Relaxed structures from a DFT study of these cases:
- H2O adsorbed on a full inhibitor layer of trimethoxy(propyl)silane (bound by Si(nPr)(OMe)3 → SiC6H15O3* + ½ H2; 1.9 per nm²) on bare Ru(0001)
- the reaction C6H15O3Si* + H2O → Si(nPr)(OMe)3 + OH* at a full inhibitor layer of trimethoxy(propyl)silane (bound by Si(nPr)(OMe)3 → SiC6H15O3* + ½ H2; 1.9 per nm²) on bare Ru(0001)

They can include metastable forms and reference structures, such as a clean host or a free molecule. Learned potentials proposed many of the starting structures, and made any amorphous part.

A slab (C18H47O10Ru100Si3), relaxed in r2SCAN+rVV10 with the first 50 atoms held:
178
Lattice="13.485 0 0 -6.7425 11.6784 0 0 0 27.5" pbc="T T F"
Ru 0 1.557 6
Ru 2.697 1.557 6
Ru 5.394 1.557 6
Ru 8.091 1.557 6
Ru 10.788 1.557 6
Ru -1.349 3.893 6
Ru 1.348 3.893 6
Ru 4.045 3.893 6
Ru 6.742 3.893 6
Ru 9.439 3.893 6
Ru -2.697 6.229 6
Ru 0 6.229 6
Ru 2.697 6.229 6
Ru 5.394 6.229 6
Ru 8.091 6.229 6
Ru -4.046 8.564 6
Ru -1.349 8.564 6
Ru 1.348 8.564 6
Ru 4.045 8.564 6
Ru 6.742 8.564 6
Ru -5.394 10.9 6
Ru -2.697 10.9 6
Ru 0 10.9 6
Ru 2.697 10.9 6
Ru 5.394 10.9 6
Ru 1.348 0.779 8.126
Ru 4.045 0.779 8.126
Ru 6.742 0.779 8.126
Ru 9.439 0.779 8.126
Ru 12.136 0.779 8.126
Ru 0 3.114 8.126
Ru 2.697 3.114 8.126
Ru 5.394 3.114 8.126
Ru 8.091 3.114 8.126
Ru 10.788 3.114 8.126
Ru -1.349 5.45 8.126
Ru 1.348 5.45 8.126
Ru 4.045 5.45 8.126
Ru 6.742 5.45 8.126
Ru 9.439 5.45 8.126
Ru -2.697 7.786 8.126
Ru 0 7.786 8.126
Ru 2.697 7.786 8.126
Ru 5.394 7.786 8.126
Ru 8.091 7.786 8.126
Ru -4.046 10.121 8.126
Ru -1.349 10.121 8.126
Ru 1.348 10.121 8.126
Ru 4.045 10.121 8.126
Ru 6.742 10.121 8.126
Ru 0 1.552 10.244
Ru 2.696 1.558 10.244
Ru 10.79 1.558 10.25
Ru -1.344 3.894 10.249
Ru 9.443 3.897 10.249
Ru -2.693 6.225 10.24
Ru 5.389 6.229 10.24
Ru -1.346 8.563 10.248
Ru 4.044 8.563 10.25
Ru 5.391 10.905 10.248
Ru 5.4 1.552 10.251
Ru 8.087 1.552 10.26
Ru 1.345 3.898 10.259
Ru 4.044 3.897 10.251
Ru 6.741 3.894 10.254
Ru 0.002 6.227 10.254
Ru 2.695 6.229 10.258
Ru 8.089 6.241 10.254
Ru -4.053 8.569 10.26
Ru 1.345 8.564 10.255
Ru 6.749 8.563 10.257
Ru -5.393 10.893 10.27
Ru -2.699 10.902 10.259
Ru 0.001 10.911 10.267
Ru 2.69 10.899 10.266
Ru 1.356 0.79 12.273
Ru 4.01 0.815 12.28
Ru 9.48 0.798 12.342
Ru 12.136 0.774 12.266
Ru 0.001 3.078 12.329
Ru 2.726 3.095 12.278
Ru 5.361 3.135 12.307
Ru 8.118 3.146 12.283
Ru 10.77 3.121 12.272
Ru 6.734 5.427 12.292
Ru 9.426 5.432 12.279
Ru 1.375 5.468 12.349
Ru 4.052 5.451 12.291
Ru -2.696 7.763 12.271
Ru 0.011 7.777 12.272
Ru 2.717 7.791 12.29
Ru 5.346 7.781 12.285
Ru -4.043 10.14 12.342
Ru -1.358 10.11 12.308
Ru 1.36 10.095 12.336
Ru 4.049 10.107 12.275
Ru 6.701 10.136 12.342
Ru 6.733 0.838 12.368
Ru -1.378 5.457 12.364
Ru 8.079 7.754 12.379
C 6.574 1.005 14.547
H 5.619 2.98 14.504
C -1.563 5.485 14.544
H 6.663 5.809 14.506
H -2.499 7.421 14.494
O 9.524 0.771 14.626
O -0.039 3.06 14.6
H 5.788 7.324 14.612
C 7.954 7.551 14.566
O -1.359 9.95 14.551
O 6.704 10.152 14.628
H 5.733 0.334 14.725
H 8.119 3.383 14.734
O 1.297 5.449 14.682
H -1.8 9.098 14.66
H -0.395 9.812 14.675
O -4.103 10.084 14.696
O 1.285 10.23 14.708
H 3.412 0.315 14.762
H 0.509 1.106 14.84
H -2.464 4.904 14.788
H 4.752 10.739 14.774
H 8.837 6.981 14.886
H -0.762 7.441 14.856
H 2.945 9.009 14.925
H 11.455 1.337 14.996
H 1.841 2.267 15.017
C 6.688 6.808 14.999
H 10.265 2.644 15.103
Si -0.078 4.64 15.135
H 3.115 6.306 15.05
C -1.696 6.901 15.081
Si 8.07 0.182 15.151
C 0.787 2.084 15.248
C 6.254 2.361 15.184
Si 8.006 9.261 15.161
C 10.451 1.592 15.342
H 3.084 4.548 15.258
C 2.522 5.471 15.431
H 1.397 8.298 15.406
C 1.999 9.209 15.436
C 5.513 10.287 15.416
C -3.717 11.244 15.461
C 7.456 3.19 15.595
H 5.162 9.311 15.757
H 7.156 4.162 15.981
H -4.573 11.652 15.998
H 5.606 2.21 16.062
H -2.934 10.966 16.167
H 0.626 2.109 16.328
H 5.718 10.924 16.278
H 10.347 1.415 16.414
H 8.043 2.685 16.369
H 2.3 5.595 16.492
C 6.5 6.579 16.501
H 2.169 9.533 16.464
C -2.036 7.052 16.563
H 5.645 5.922 16.688
O 8.292 0.154 16.791
O 0.106 4.527 16.778
H -2.947 6.497 16.805
H -2.203 8.101 16.826
O 7.849 9.533 16.784
H 7.385 6.109 16.938
H 6.329 7.52 17.028
H -1.915 4.2 17.199
H -1.227 6.671 17.189
H -0.077 10.635 17.333
C -0.917 3.98 17.593
H 8.864 7.924 17.631
H 6.491 0.689 17.68
H -0.813 2.893 17.677
C 0.46 11.537 17.651
C -4.85 8.977 17.815
H -3.908 9.524 17.928
H -0.835 4.413 18.591
H 0.852 11.372 18.655
H 8.079 9.052 18.752

A slab (C18H47O10Ru100Si3), relaxed in r2SCAN+rVV10 with the first 50 atoms held:
178
Lattice="13.485 0 0 -6.7425 11.6784 0 0 0 27.5" pbc="T T F"
Ru 0 1.557 6
Ru 2.697 1.557 6
Ru 5.394 1.557 6
Ru 8.091 1.557 6
Ru 10.788 1.557 6
Ru -1.349 3.893 6
Ru 1.348 3.893 6
Ru 4.045 3.893 6
Ru 6.742 3.893 6
Ru 9.439 3.893 6
Ru -2.697 6.229 6
Ru 0 6.229 6
Ru 2.697 6.229 6
Ru 5.394 6.229 6
Ru 8.091 6.229 6
Ru -4.046 8.564 6
Ru -1.349 8.564 6
Ru 1.348 8.564 6
Ru 4.045 8.564 6
Ru 6.742 8.564 6
Ru -5.394 10.9 6
Ru -2.697 10.9 6
Ru 0 10.9 6
Ru 2.697 10.9 6
Ru 5.394 10.9 6
Ru 1.348 0.779 8.126
Ru 4.045 0.779 8.126
Ru 6.742 0.779 8.126
Ru 9.439 0.779 8.126
Ru 12.136 0.779 8.126
Ru 0 3.114 8.126
Ru 2.697 3.114 8.126
Ru 5.394 3.114 8.126
Ru 8.091 3.114 8.126
Ru 10.788 3.114 8.126
Ru -1.349 5.45 8.126
Ru 1.348 5.45 8.126
Ru 4.045 5.45 8.126
Ru 6.742 5.45 8.126
Ru 9.439 5.45 8.126
Ru -2.697 7.786 8.126
Ru 0 7.786 8.126
Ru 2.697 7.786 8.126
Ru 5.394 7.786 8.126
Ru 8.091 7.786 8.126
Ru -4.046 10.121 8.126
Ru -1.349 10.121 8.126
Ru 1.348 10.121 8.126
Ru 4.045 10.121 8.126
Ru 6.742 10.121 8.126
Ru -0.001 1.552 10.245
Ru 2.696 1.556 10.248
Ru 5.399 1.553 10.25
Ru -1.344 3.892 10.248
Ru -2.696 6.223 10.238
Ru 5.388 6.231 10.239
Ru -1.345 8.562 10.246
Ru 8.086 1.551 10.257
Ru 10.79 1.556 10.253
Ru 1.346 3.897 10.261
Ru 4.043 3.896 10.252
Ru 6.742 3.894 10.252
Ru 9.439 3.895 10.251
Ru 0.003 6.227 10.254
Ru 2.697 6.228 10.258
Ru 8.091 6.243 10.255
Ru -4.053 8.568 10.262
Ru 1.345 8.564 10.255
Ru 4.045 8.564 10.25
Ru 6.749 8.562 10.257
Ru -5.393 10.894 10.27
Ru -2.696 10.902 10.262
Ru -0.001 10.907 10.268
Ru 2.691 10.901 10.267
Ru 5.393 10.905 10.252
Ru 1.358 0.785 12.28
Ru 4.007 0.812 12.286
Ru 9.479 0.807 12.348
Ru 12.139 0.774 12.27
Ru -0.002 3.082 12.331
Ru 2.726 3.091 12.284
Ru 5.359 3.138 12.3
Ru 8.117 3.145 12.279
Ru 10.772 3.117 12.273
Ru 6.736 5.43 12.295
Ru 9.423 5.423 12.28
Ru -1.379 5.453 12.341
Ru 1.377 5.465 12.347
Ru 4.053 5.451 12.29
Ru -2.697 7.765 12.275
Ru 0.011 7.778 12.271
Ru 2.724 7.789 12.286
Ru 5.345 7.785 12.283
Ru -4.049 10.149 12.326
Ru -1.355 10.1 12.311
Ru 1.36 10.104 12.333
Ru 4.054 10.111 12.275
Ru 6.71 10.134 12.349
Ru 6.723 0.829 12.369
Ru 8.082 7.76 12.378
H 6.733 5.734 14.417
H -2.526 7.496 14.381
C 6.612 1.039 14.545
H 5.795 3.048 14.528
C -1.574 5.55 14.506
O -1.427 9.865 14.543
O -0.081 3.115 14.604
C 7.981 7.513 14.562
O 1.348 10.208 14.592
O 9.479 0.803 14.664
O 1.292 5.479 14.662
H 5.827 7.228 14.652
H -0.794 7.555 14.691
H -2.395 9.763 14.662
O 6.698 10.117 14.654
H 5.634 0.624 14.831
H -2.476 4.982 14.773
H 2.749 8.709 14.783
H -1.212 10.758 14.849
H 4.82 10.916 14.778
H 3.141 0.379 14.891
H 0.416 1.154 14.869
H 7.515 3.005 14.85
H 8.888 6.973 14.867
O -4.114 10.061 14.886
H 3.141 6.276 15.014
C 6.748 6.709 14.972
C -1.7 6.994 14.956
Si 8.058 0.101 15.138
H 11.289 1.65 15.11
H 1.763 2.288 15.096
C 6.575 2.477 15.079
Si -0.101 4.704 15.12
H 9.912 2.765 15.173
Si 7.965 9.201 15.218
C 0.698 2.126 15.287
H 3.034 4.533 15.304
C 1.887 9.103 15.333
C 10.245 1.75 15.416
C 2.509 5.486 15.426
H 1.121 8.328 15.398
C 5.499 10.34 15.413
C -3.895 11.288 15.615
H 5.027 9.389 15.672
H -4.799 11.598 16.137
H 2.196 9.428 16.328
H 5.739 10.892 16.324
H 0.493 2.159 16.36
C -2.01 7.216 16.435
H -3.1 11.13 16.35
H 10.131 1.548 16.483
H 2.28 5.669 16.477
C 6.615 6.345 16.451
C 6.249 2.599 16.567
H 5.717 5.745 16.616
H -2.183 8.275 16.645
H -2.903 6.658 16.731
H 5.32 2.065 16.795
O 0.078 4.613 16.763
H 7.479 5.763 16.788
O 7.731 9.4 16.845
O 1.501 11.657 16.779
H 6.113 3.641 16.856
H -1.95 4.272 17.145
H -1.179 6.877 17.057
H 6.54 7.24 17.071
H 0.036 10.193 17.091
H 7.045 2.177 17.185
C -0.961 4.132 17.597
C 0.497 11.058 17.584
H 8.8 7.829 17.699
H 6.453 0.1 17.826
H -0.826 3.066 17.809
C -4.915 8.887 17.858
H -3.971 9.441 17.91
H -0.935 4.677 18.542
H 0.959 10.718 18.512
H 8.055 8.992 18.815

A slab (C12H31O7Ru100Si2), relaxed in r2SCAN+rVV10 with the first 50 atoms held:
152
Lattice="13.485 0 0 -6.7425 11.6784 0 0 0 27.5" pbc="T T F"
Ru 0 1.557 6
Ru 2.697 1.557 6
Ru 5.394 1.557 6
Ru 8.091 1.557 6
Ru 10.788 1.557 6
Ru -1.349 3.893 6
Ru 1.348 3.893 6
Ru 4.045 3.893 6
Ru 6.742 3.893 6
Ru 9.439 3.893 6
Ru -2.697 6.229 6
Ru 0 6.229 6
Ru 2.697 6.229 6
Ru 5.394 6.229 6
Ru 8.091 6.229 6
Ru -4.046 8.564 6
Ru -1.349 8.564 6
Ru 1.348 8.564 6
Ru 4.045 8.564 6
Ru 6.742 8.564 6
Ru -5.394 10.9 6
Ru -2.697 10.9 6
Ru 0 10.9 6
Ru 2.697 10.9 6
Ru 5.394 10.9 6
Ru 1.348 0.779 8.126
Ru 4.045 0.779 8.126
Ru 6.742 0.779 8.126
Ru 9.439 0.779 8.126
Ru 12.136 0.779 8.126
Ru 0 3.114 8.126
Ru 2.697 3.114 8.126
Ru 5.394 3.114 8.126
Ru 8.091 3.114 8.126
Ru 10.788 3.114 8.126
Ru -1.349 5.45 8.126
Ru 1.348 5.45 8.126
Ru 4.045 5.45 8.126
Ru 6.742 5.45 8.126
Ru 9.439 5.45 8.126
Ru -2.697 7.786 8.126
Ru 0 7.786 8.126
Ru 2.697 7.786 8.126
Ru 5.394 7.786 8.126
Ru 8.091 7.786 8.126
Ru -4.046 10.121 8.126
Ru -1.349 10.121 8.126
Ru 1.348 10.121 8.126
Ru 4.045 10.121 8.126
Ru 6.742 10.121 8.126
Ru 5.395 1.546 10.249
Ru -0.001 1.555 10.249
Ru 2.694 1.557 10.238
Ru 8.088 1.556 10.248
Ru 10.783 1.558 10.249
Ru -1.345 3.892 10.25
Ru 4.035 3.899 10.238
Ru -2.693 6.224 10.244
Ru 5.389 6.228 10.247
Ru 1.346 3.902 10.278
Ru 6.746 3.892 10.263
Ru 9.444 3.893 10.252
Ru 0.001 6.227 10.255
Ru 2.696 6.23 10.254
Ru 8.094 6.239 10.253
Ru -4.053 8.569 10.269
Ru -1.342 8.573 10.25
Ru 1.348 8.564 10.254
Ru 4.042 8.564 10.256
Ru 6.747 8.562 10.254
Ru -5.388 10.897 10.273
Ru -2.69 10.9 10.265
Ru -0.001 10.901 10.251
Ru 2.695 10.899 10.25
Ru 5.391 10.901 10.254
Ru 1.313 0.775 12.274
Ru 4.045 0.825 12.322
Ru 6.768 0.774 12.306
Ru 9.433 0.784 12.305
Ru 12.101 0.774 12.278
Ru -0.02 3.085 12.327
Ru 2.751 3.077 12.313
Ru 5.435 3.131 12.265
Ru 8.106 3.102 12.304
Ru 10.764 3.087 12.293
Ru 6.74 5.424 12.306
Ru 9.431 5.419 12.28
Ru -1.376 5.463 12.342
Ru 1.377 5.473 12.345
Ru 4.06 5.463 12.287
Ru -2.679 7.786 12.283
Ru 0.019 7.827 12.29
Ru 2.714 7.809 12.299
Ru 5.347 7.775 12.281
Ru -4.022 10.116 12.348
Ru -1.309 10.139 12.293
Ru 1.348 10.12 12.313
Ru 4.011 10.126 12.294
Ru 6.708 10.131 12.342
Ru 8.079 7.749 12.358
O 3.486 2.028 14.048
H 4.265 2.446 14.448
H 6.736 5.71 14.373
H -2.438 7.575 14.421
C -1.528 5.593 14.502
C 7.98 7.493 14.535
O -0.102 3.109 14.568
O 1.322 5.431 14.596
H 5.827 7.206 14.646
O -4.063 9.956 14.58
O 6.756 10.12 14.59
H 0.445 1.14 14.707
H -0.705 7.593 14.732
H -2.438 5.042 14.783
H 8.893 6.954 14.829
C 6.756 6.683 14.938
H 3.3 5.025 15.032
C -1.625 7.038 14.979
H 5.205 11.39 15.036
Si -0.074 4.693 15.103
Si 8.041 9.207 15.131
H 4.794 9.667 15.096
H -2.143 10.486 15.077
H 3.402 0.113 15.223
H 2.803 6.729 15.168
C 0.569 2.059 15.293
C 5.565 10.405 15.342
H 1.633 2.275 15.392
C 2.502 5.698 15.366
C -3.161 10.73 15.392
H 0.099 1.929 16.269
H 2.291 5.549 16.425
C 6.648 6.273 16.406
H 5.796 10.389 16.407
H -3.305 10.479 16.443
C -1.93 7.216 16.465
H 5.798 5.602 16.556
O 0.15 4.589 16.732
H 7.551 5.746 16.726
H -2.808 6.628 16.748
H -2.121 8.263 16.707
O 7.965 9.5 16.747
H -1.614 3.499 17.038
H 6.51 7.144 17.049
H -1.087 6.877 17.071
H 8.827 7.764 17.514
C -0.836 4.036 17.591
C -4.939 8.776 17.812
H -1.314 4.83 18.17
H -4.046 9.292 18.178
H -0.354 3.34 18.28
H 7.825 8.712 18.629

A molecule (C6H16O3Si), relaxed in r2SCAN+rVV10:
26
C6H16O3Si
Si 0.398 -0.414 -0.088
C -2.442 2.258 -1.695
C -1.311 1.725 -0.825
C -0.972 0.261 -1.126
H -2.669 3.301 -1.467
H -2.179 2.196 -2.753
H -3.355 1.675 -1.549
H -0.417 2.339 -0.966
H -1.581 1.829 0.231
H -1.859 -0.369 -0.991
C -0.934 -0.894 2.185
O 0.139 -0.244 1.525
H -0.95 -1.966 1.964
H -1.897 -0.464 1.89
H -0.808 -0.758 3.259
C 1.565 -2.814 0.064
O 0.524 -2.003 -0.459
H 1.324 -3.857 -0.144
H 2.52 -2.574 -0.411
H 1.669 -2.688 1.147
C 2.826 0.669 0.521
O 1.767 0.412 -0.387
H 2.453 0.802 1.539
H 3.548 -0.152 0.512
H 3.333 1.581 0.204
H -0.692 0.149 -2.18
